Relaxed structures: Zr6RuTe2

In Zr6RuTe2, a fraction x of the Te atoms was replaced by Se. Every composition used one cell of 9 atoms with 2 of these sites, and the atoms and the lattice relaxed.

Zr6RuTe2 (P-62m), relaxed in r2SCAN (our DFT code):
{"group": "P-62m", "cell": {"a": 7.874, "c": 3.636}, "sites": [["Ru", "1a", 0, 0, 0], ["Te", "2d", "1/3", "2/3", 0.5], ["Zr", "3f", 0, 0.4062, 0], ["Zr", "3g", 0, 0.7532, 0.5]]}

Zr6RuTe2 (P-62m), relaxed in PBEsol (our DFT code):
{"group": "P-62m", "cell": {"a": 7.797, "c": 3.588}, "sites": [["Ru", "1a", 0, 0, 0], ["Te", "2d", "1/3", "2/3", 0.5], ["Zr", "3f", 0, 0.4048, 0], ["Zr", "3g", 0, 0.7518, 0.5]]}

Zr6RuTe2 (P-62m), relaxed in AM05 (VASP):
{"group": "P-62m", "cell": {"a": 7.799, "c": 3.58}, "sites": [["Ru", "1a", 0, 0, 0], ["Te", "2d", "1/3", "2/3", 0.5], ["Zr", "3f", 0, 0.4044, 0], ["Zr", "3g", 0, 0.7517, 0.5]]}

Zr6RuTe2 (P-62m), relaxed in rMS-RPBEl (VASP):
{"group": "P-62m", "cell": {"a": 7.87, "c": 3.62}, "sites": [["Ru", "1a", 0, 0, 0], ["Te", "2d", "1/3", "2/3", 0.5], ["Zr", "3f", 0, 0.4057, 0], ["Zr", "3g", 0, 0.7522, 0.5]]}

Zr6RuTe2 (P-62m), relaxed in HSE06 (our DFT code):
{"group": "P-62m", "cell": {"a": 7.85, "c": 3.605}, "sites": [["Ru", "1a", 0, 0, 0], ["Te", "2d", "1/3", "2/3", 0.5], ["Zr", "3f", 0, 0.4061, 0], ["Zr", "3g", 0, 0.7534, 0.5]]}

Zr6RuTe2 (P-62m), relaxed in HSE12s (our DFT code):
{"group": "P-62m", "cell": {"a": 7.846, "c": 3.606}, "sites": [["Ru", "1a", 0, 0, 0], ["Te", "2d", "1/3", "2/3", 0.5], ["Zr", "3f", 0, 0.4065, 0], ["Zr", "3g", 0, 0.7538, 0.5]]}

Zr6RuTe2 (P-62m), relaxed in LDA (SIESTA):
{"group": "P-62m", "cell": {"a": 7.766, "c": 3.571}, "sites": [["Ru", "1a", 0, 0, 0], ["Te", "2d", "1/3", "2/3", 0.5], ["Zr", "3f", 0, 0.4034, 0], ["Zr", "3g", 0, 0.7519, 0.5]]}

Zr6RuTeSe (P-6), relaxed in PBEsol (our DFT code):
{"group": "P-6", "cell": {"a": 7.671, "c": 3.555}, "sites": [["Ru", "1a", 0, 0, 0], ["Se", "1d", "1/3", "2/3", 0.5], ["Te", "1f", "2/3", "1/3", 0.5], ["Zr", "3j", 0.0182, 0.4197, 0], ["Zr", "3k", 0.0056, 0.7508, 0.5]]}

Zr6RuTeSe (P-6), relaxed in AM05 (VASP):
{"group": "P-6", "cell": {"a": 7.674, "c": 3.547}, "sites": [["Ru", "1a", 0, 0, 0], ["Se", "1d", "1/3", "2/3", 0.5], ["Te", "1f", "2/3", "1/3", 0.5], ["Zr", "3j", 0.0178, 0.4191, 0], ["Zr", "3k", 0.0053, 0.7506, 0.5]]}

Zr6RuTeSe (P-6), relaxed in rMS-RPBEl (VASP):
{"group": "P-6", "cell": {"a": 7.749, "c": 3.589}, "sites": [["Ru", "1a", 0, 0, 0], ["Se", "1d", "1/3", "2/3", 0.5], ["Te", "1f", "2/3", "1/3", 0.5], ["Zr", "3j", 0.0166, 0.4191, 0], ["Zr", "3k", 0.0051, 0.7512, 0.5]]}

Zr6RuTeSe (P-6), relaxed in HSE06 (our DFT code):
{"group": "P-6", "cell": {"a": 7.729, "c": 3.571}, "sites": [["Ru", "1a", 0, 0, 0], ["Se", "1d", "1/3", "2/3", 0.5], ["Te", "1f", "2/3", "1/3", 0.5], ["Zr", "3j", 0.0159, 0.4191, 0], ["Zr", "3k", 0.0051, 0.7524, 0.5]]}

Zr6RuTeSe (P-6), relaxed in HSE12s (our DFT code):
{"group": "P-6", "cell": {"a": 7.723, "c": 3.573}, "sites": [["Ru", "1a", 0, 0, 0], ["Se", "1d", "1/3", "2/3", 0.5], ["Te", "1f", "2/3", "1/3", 0.5], ["Zr", "3j", 0.016, 0.4194, 0], ["Zr", "3k", 0.0049, 0.7528, 0.5]]}

Zr6RuTeSe (P-6), relaxed in LDA (SIESTA):
{"group": "P-6", "cell": {"a": 7.648, "c": 3.534}, "sites": [["Ru", "1a", 0, 0, 0], ["Se", "1d", "1/3", "2/3", 0.5], ["Te", "1f", "2/3", "1/3", 0.5], ["Zr", "3j", 0.0177, 0.4181, 0], ["Zr", "3k", 0.0056, 0.7509, 0.5]]}

Zr6RuSe2 (P-62m), relaxed in PBEsol (our DFT code):
{"group": "P-62m", "cell": {"a": 7.523, "c": 3.538}, "sites": [["Ru", "1a", 0, 0, 0], ["Se", "2d", "1/3", "2/3", 0.5], ["Zr", "3f", 0, 0.4144, 0], ["Zr", "3g", 0, 0.7443, 0.5]]}

Zr6RuSe2 (P-62m), relaxed in AM05 (VASP):
{"group": "P-62m", "cell": {"a": 7.528, "c": 3.53}, "sites": [["Ru", "1a", 0, 0, 0], ["Se", "2d", "1/3", "2/3", 0.5], ["Zr", "3f", 0, 0.414, 0], ["Zr", "3g", 0, 0.7442, 0.5]]}

Zr6RuSe2 (P-62m), relaxed in rMS-RPBEl (VASP):
{"group": "P-62m", "cell": {"a": 7.607, "c": 3.575}, "sites": [["Ru", "1a", 0, 0, 0], ["Se", "2d", "1/3", "2/3", 0.5], ["Zr", "3f", 0, 0.4141, 0], ["Zr", "3g", 0, 0.7452, 0.5]]}

Zr6RuSe2 (P-62m), relaxed in HSE06 (our DFT code):
{"group": "P-62m", "cell": {"a": 7.591, "c": 3.551}, "sites": [["Ru", "1a", 0, 0, 0], ["Se", "2d", "1/3", "2/3", 0.5], ["Zr", "3f", 0, 0.4141, 0], ["Zr", "3g", 0, 0.7464, 0.5]]}

Zr6RuSe2 (P-62m), relaxed in HSE12s (our DFT code):
{"group": "P-62m", "cell": {"a": 7.584, "c": 3.553}, "sites": [["Ru", "1a", 0, 0, 0], ["Se", "2d", "1/3", "2/3", 0.5], ["Zr", "3f", 0, 0.4144, 0], ["Zr", "3g", 0, 0.7469, 0.5]]}

Zr6RuSe2 (P-62m), relaxed in LDA (SIESTA):
{"group": "P-62m", "cell": {"a": 7.51, "c": 3.51}, "sites": [["Ru", "1a", 0, 0, 0], ["Se", "2d", "1/3", "2/3", 0.5], ["Zr", "3f", 0, 0.4135, 0], ["Zr", "3g", 0, 0.7443, 0.5]]}
